Relaxed surfaces of HfTi3P2 (I4mm)

Miller indices refer to the conventional cell with roughly a = 3.6 Å, c = 14.1 Å. A slab's termination, or an adsorbate's site, needn't be the most stable one. Unless it was free, the lattice is the bulk crystal's, which may come from another functional.

A (114) slab (5 Hf, 10 P and 15 Ti atoms), relaxed in r2SCAN with the first 8 atoms held:
30
Lattice="5.1229 0 0 2.5614 8.7038 0 0 0 24.1869" pbc="T T F"
Ti 5.123 4.095 10.475
Hf 2.561 5.698 11.642
P 5.123 6.249 12.043
Ti 3.842 8.533 12.122
Ti 6.404 8.533 12.122
P 5.123 2.075 12.173
Ti 2.561 2.587 12.545
Hf 5.123 4.19 13.712
Hf 5.123 0.078 7.67
P 2.561 0.664 7.795
Ti 1.259 2.944 7.948
Ti 3.864 2.944 7.948
P 5.123 5.105 8.064
Ti 2.561 5.534 8.614
Hf 5.123 7.237 9.529
Ti 1.276 1.349 10.037
Ti 3.847 1.349 10.037
P 2.561 7.744 9.989
P 2.561 3.57 10.097
P 2.561 4.739 14.122
P 2.561 0.596 14.215
Ti 3.845 7.007 14.197
Ti 6.401 7.007 14.197
Ti 5.123 1.055 14.648
Hf 2.561 2.736 15.669
P 5.123 3.169 16.192
Ti 3.858 5.418 16.298
Ti 6.388 5.418 16.298
P 2.561 7.714 16.391
Ti 5.123 8.182 16.402

A (106) slab (11 Hf, 22 P and 33 Ti atoms), relaxed in r2SCAN with the first 28 atoms held:
66
Lattice="3.6224 0 0 0 25.8928 0 0 0 27.9823" pbc="T T F"
Hf 1.811 22.122 11.85
Ti 0 0.669 12.042
Ti 0 13.616 12.042
Ti 1.811 5.057 12.154
P 1.811 9.546 12.422
P 0 3.192 12.607
Hf 0 7.655 12.834
Ti 1.811 12.095 13.027
Ti 1.811 25.042 13.027
Ti 0 16.483 13.139
P 0 20.972 13.406
P 1.811 14.619 13.591
Hf 1.811 19.081 13.818
Ti 0 10.575 14.011
Ti 0 23.521 14.011
Ti 1.811 2.016 14.123
P 1.811 6.505 14.391
P 0 0.152 14.576
Hf 0 4.614 14.803
Ti 1.811 9.055 14.996
Ti 1.811 22.001 14.996
Ti 0 13.442 15.107
P 0 17.931 15.375
P 1.811 11.578 15.56
Hf 1.811 16.04 15.787
Ti 0 7.534 15.98
Ti 0 20.481 15.98
Ti 1.811 24.869 16.092
P 0 4.385 7.557
Hf 1.811 2.627 8.037
Ti 0 7.847 8.563
P 1.811 15.752 8.558
Ti 1.811 5.619 8.876
Hf 0 13.988 9.017
P 0 1.287 9.451
Ti 1.811 19.214 9.545
Ti 0 16.993 9.877
Hf 1.811 25.332 10.025
Ti 0 3.839 10.072
P 1.811 12.619 10.402
Ti 1.811 8.009 10.454
P 0 6.274 10.573
Hf 0 10.594 10.764
Ti 1.811 2.227 11.042
Ti 1.811 15.208 11.072
Ti 0 19.418 11.448
P 0 24.037 11.412
P 1.811 17.671 11.563
P 1.811 3.412 16.407
P 0 23.025 16.616
Hf 0 1.532 16.712
Ti 1.811 5.928 16.903
Ti 0 10.439 17.009
Ti 1.811 18.948 16.952
P 0 14.831 17.394
P 1.811 8.53 17.574
Hf 1.811 12.95 17.692
Ti 1.811 21.654 17.84
Ti 0 17.336 17.897
Ti 0 4.282 18.154
P 0 19.907 18.534
Ti 0 7.107 18.821
Ti 1.811 15.681 19.145
P 1.811 5.497 19.384
Ti 1.811 18.493 19.786
P 0 16.888 20.38

A (1 1 12) slab (10 Hf, 20 P and 30 Ti atoms), relaxed in r2SCAN with the first 26 atoms held:
60
Lattice="5.1229 0 0 2.5614 16.9028 0 0 0 27.5055" pbc="T T F"
Ti 2.561 5.038 11.475
P 2.561 10.805 11.765
Ti 3.842 15.087 11.887
Ti 6.404 15.087 11.887
P 2.561 2.445 11.966
Hf 2.561 8.192 12.211
Ti 5.123 2.709 12.541
P 5.123 8.476 12.832
P 5.123 0.116 13.032
Ti 3.842 12.758 12.954
Ti 6.404 12.758 12.954
Hf 5.123 5.863 13.278
Ti 2.561 0.38 13.608
P 2.561 6.147 13.898
Ti 3.842 10.429 14.02
Ti 6.404 10.429 14.02
P 5.123 14.69 14.098
Hf 2.561 3.534 14.344
Ti 2.561 14.954 14.674
P 5.123 3.818 14.964
Ti 1.281 8.1 15.086
Ti 3.842 8.1 15.086
P 2.561 12.361 15.164
Hf 5.123 1.205 15.41
Ti 5.123 12.625 15.74
P 2.561 1.489 16.03
P 5.123 3.425 7.562
Hf 5.123 0.848 8.084
P 2.561 0.948 8.621
Ti 1.208 5.339 8.742
Ti 3.915 5.339 8.742
Hf 5.123 15.311 9.147
P 2.561 15.517 9.622
Ti 1.273 2.895 9.751
Ti 3.85 2.895 9.751
P 2.561 7.101 9.878
Hf 2.561 12.93 10.227
Ti 5.123 7.211 10.576
P 5.123 13.146 10.692
Ti 1.28 0.541 10.84
Ti 3.843 0.541 10.84
P 5.123 4.769 10.919
Hf 5.123 10.53 11.241
Ti 1.286 5.767 16.158
Ti 3.837 5.767 16.158
P 5.123 10.046 16.277
Hf 5.123 15.759 16.46
Ti 2.561 10.334 16.657
P 2.561 16.038 17.084
Ti 1.284 3.396 17.219
Ti 3.839 3.396 17.219
P 2.561 7.725 17.343
Hf 2.561 13.512 17.373
Ti 5.123 7.847 17.629
Ti 1.288 0.988 18.285
Ti 3.834 0.988 18.285
P 5.123 5.387 18.383
Ti 2.561 5.446 18.654
P 2.561 2.94 19.493
Ti 5.123 3.274 19.617

A (106) slab (11 Hf, 22 P and 33 Ti atoms), relaxed in r2SCAN with the first 25 atoms held:
66
Lattice="3.6224 0 0 0 25.8928 0 0 0 25.8286" pbc="T T F"
P 0 12.314 11.018
Hf 0 16.777 11.245
Ti 1.811 8.271 11.438
Ti 1.811 21.217 11.438
Ti 0 25.605 11.549
P 0 4.201 11.817
P 1.811 23.741 12.002
Hf 1.811 2.31 12.229
Ti 0 6.751 12.422
Ti 0 19.697 12.422
Ti 1.811 11.138 12.534
P 1.811 15.627 12.802
P 0 9.274 12.987
Hf 0 13.736 13.214
Ti 1.811 5.23 13.406
Ti 1.811 18.177 13.406
Ti 0 22.564 13.518
P 0 1.161 13.786
P 1.811 20.7 13.971
Hf 1.811 25.162 14.198
Ti 0 3.71 14.391
Ti 0 16.656 14.391
Ti 1.811 8.098 14.503
P 1.811 12.587 14.77
P 0 6.233 14.955
Ti 1.811 1.634 7.569
Ti 0 5.657 7.913
P 0 10.331 7.899
P 1.811 3.985 8.19
Hf 1.811 8.389 8.301
Ti 0 12.912 8.501
Ti 0 25.873 8.488
Ti 1.811 17.057 8.866
P 1.811 21.67 8.884
P 0 15.34 9.074
Hf 0 19.754 9.289
Ti 1.811 11.336 9.439
Ti 1.811 24.243 9.437
Ti 0 2.736 9.59
P 0 7.279 9.87
P 1.811 0.868 9.997
Hf 1.811 5.419 10.32
Ti 0 22.74 10.403
Ti 0 9.811 10.453
Ti 1.811 14.159 10.536
P 1.811 18.666 10.86
Hf 0 10.678 15.205
Ti 1.811 15.119 15.337
Ti 1.811 2.181 15.436
Ti 0 19.439 15.434
P 0 24.003 15.755
P 1.811 17.642 15.911
Hf 1.811 22.079 16.19
Ti 0 0.589 16.418
Ti 1.811 5.081 16.4
Ti 0 13.596 16.421
P 1.811 9.508 16.73
P 0 3.29 16.898
Hf 0 7.645 17.104
Ti 1.811 24.765 17.329
Ti 1.811 11.978 17.399
Ti 0 16.513 17.374
P 0 20.847 17.632
P 1.811 14.71 17.855
Hf 1.811 19.099 17.991
Ti 0 10.221 18.322

A (312) slab (10 Hf, 20 P and 30 Ti atoms), relaxed in r2SCAN with the first 24 atoms held:
60
Lattice="7.4883 0 0 -3.5046 10.9058 0 0 0 25.7055" pbc="T T F"
P 2.412 4.385 10.892
Ti 1.255 10.029 10.994
Ti 1.116 2.163 11.161
Ti -0.636 7.616 11.161
Hf 4.87 5.175 11.312
P 3.759 10.833 11.422
P 3.288 1.057 12.022
Ti 2.131 6.701 12.124
Ti 0.24 4.288 12.291
Ti -1.512 9.741 12.291
Hf 5.746 1.847 12.443
P 4.635 7.505 12.552
P 0.66 8.634 13.153
Ti 3.007 3.373 13.255
Ti 1.116 0.96 13.422
Ti -0.636 6.413 13.422
Hf 3.118 9.424 13.573
P 5.511 4.177 13.683
P 1.536 5.306 14.284
Ti 3.883 0.045 14.385
Ti 0.24 3.085 14.553
Ti -1.512 8.538 14.553
Hf 3.994 6.096 14.704
P 6.387 0.849 14.814
P 3.238 3.567 7.606
Ti 2.167 1.206 7.759
Ti 0.493 6.536 7.772
Ti 2.168 9.07 7.953
P -2.884 10.012 7.971
Hf 5.657 4.157 8.087
P 4.247 0.103 8.668
Ti -0.611 8.859 8.654
Ti 1.086 3.427 8.775
Ti 2.994 5.779 8.922
P -1.973 6.572 9.033
Hf 6.664 0.948 9.113
P 1.512 7.685 9.806
Ti 3.918 2.444 9.89
Ti 2.027 0.001 9.997
Ti 0.223 5.474 10.025
Hf 4.034 8.496 10.16
P 6.398 3.239 10.316
P 2.397 2.023 15.405
Ti 1.26 7.623 15.509
Ti -0.682 5.225 15.707
Ti -2.374 10.7 15.704
Hf 4.861 2.78 15.825
P 3.812 8.445 15.906
Ti 2.117 4.31 16.496
P -0.214 9.526 16.627
Hf 2.277 10.323 16.895
Ti 0.237 1.835 16.963
Ti -1.528 7.242 17.028
P 4.511 5.104 17.1
Ti 3.16 0.968 17.478
P 0.716 6.065 17.667
Hf 3.061 7.121 17.886
Ti -2.553 9.525 17.938
Ti -0.843 4.045 17.978
P 5.496 1.696 18.157

A (213) slab (7 Hf, 14 P and 21 Ti atoms), relaxed in r2SCAN with the first 18 atoms held:
42
Lattice="7.4883 0 0 0.8762 8.0524 0 0 0 25.1599" pbc="T T F"
P 2.412 0.552 10.563
Ti 1.116 7.212 10.726
P 6.387 5.823 10.873
Hf 4.87 0.285 11.416
Ti 0.24 1.603 11.491
Ti 3.007 2.932 11.535
P 2.412 5.441 12.094
Ti 7.728 4.048 12.257
P 5.511 2.659 12.405
Hf 4.87 5.174 12.948
Ti 7.728 6.492 13.023
Ti 3.007 7.821 13.066
P 1.536 2.277 13.625
Ti 6.852 0.884 13.788
P 5.511 7.548 13.936
Hf 3.994 2.01 14.479
Ti 6.852 3.328 14.554
Ti 2.131 4.657 14.597
P 4.171 7.016 7.607
Ti 2.223 5.327 7.712
P 7.436 4.229 7.782
Hf 6.58 6.557 8.425
Ti 2.037 7.905 8.391
Ti 3.848 1.149 8.725
Ti 1.175 2.399 9.024
P 3.367 3.632 9.094
P 6.399 0.929 9.207
Hf 5.82 3.447 9.847
Ti 1.181 4.745 9.987
Ti 3.913 6.08 10.052
P 1.542 7.216 15.118
Ti 6.875 5.782 15.331
P 4.682 4.376 15.428
Ti 1.268 1.511 16.025
Hf 3.995 6.875 15.978
Ti 5.911 0.142 16.211
P 0.635 3.906 16.783
P 3.638 1.216 17
Ti 5.869 2.594 16.975
Hf 3.172 3.777 17.342
Ti 1.388 6.236 17.313
Ti 5.878 5.127 17.556

A (2 1 11) slab (11 Hf, 22 P and 33 Ti atoms), relaxed in r2SCAN with the first 29 atoms held:
66
Lattice="8.0999 0 0 2.43 11.3534 0 0 0 27.0034" pbc="T T F"
Ti 5.67 0.94 11.529
P 8.91 4.02 11.549
Hf 3.24 5.078 11.516
Ti 2.43 8.214 11.466
P 4.86 9.242 11.471
Ti 8.1 1.575 12.031
Ti 2.43 2.211 12.533
Hf 8.1 6.35 12.52
Ti 7.29 9.486 12.47
P 9.72 10.514 12.475
P 5.67 5.291 12.553
Ti 4.86 2.847 13.035
P 4.05 0.432 13.479
Ti 7.29 3.482 13.537
Hf 4.86 7.621 13.524
Ti 4.05 10.757 13.474
P 2.43 6.563 13.557
Ti 1.62 4.118 14.039
Ti 6.48 0.675 14.478
P 0.81 1.703 14.483
Ti 4.05 4.754 14.541
Hf 9.72 8.892 14.528
P 7.29 7.834 14.561
Ti 6.48 5.389 15.043
Ti 3.24 1.946 15.482
P 5.67 2.974 15.487
Ti 8.91 6.025 15.545
Hf 6.48 10.164 15.532
P 4.05 9.105 15.565
P 8.103 10.066 7.554
Hf 10.416 11.145 7.723
Ti 7.132 7.534 8.206
P 2.378 0.1 8.484
Ti 9.614 8.245 8.492
Hf 4.869 1.023 8.588
Ti 3.985 8.974 8.986
Ti 6.462 9.657 9.448
P 7.275 1.446 9.534
P 3.22 6.673 9.502
Hf 1.599 2.477 9.583
Ti 8.899 5.791 9.702
Ti 8.915 10.315 10.061
P 4.065 2.727 10.487
Hf 6.535 3.872 10.475
P 8.067 7.968 10.5
Ti 3.247 11.002 10.53
Ti 5.635 7.01 10.551
Ti 3.26 0.278 10.994
Ti 3.181 6.729 16.095
Ti 8.058 3.207 16.404
Hf 0.878 0.092 16.548
P 2.433 4.246 16.547
Ti 5.67 7.296 16.517
P 8.945 10.41 16.524
Ti 8.132 8 16.993
Ti 4.848 4.612 17.321
Hf 5.778 1.32 17.397
P 7.299 5.474 17.496
P 3.343 0.324 17.588
Ti 2.344 8.772 17.79
Ti 4.949 9.304 18.062
Ti 1.597 6.003 18.299
P 4.073 6.878 18.54
Ti 7.53 9.98 18.558
Ti 6.538 7.113 19.124
P 8.757 8.031 19.502
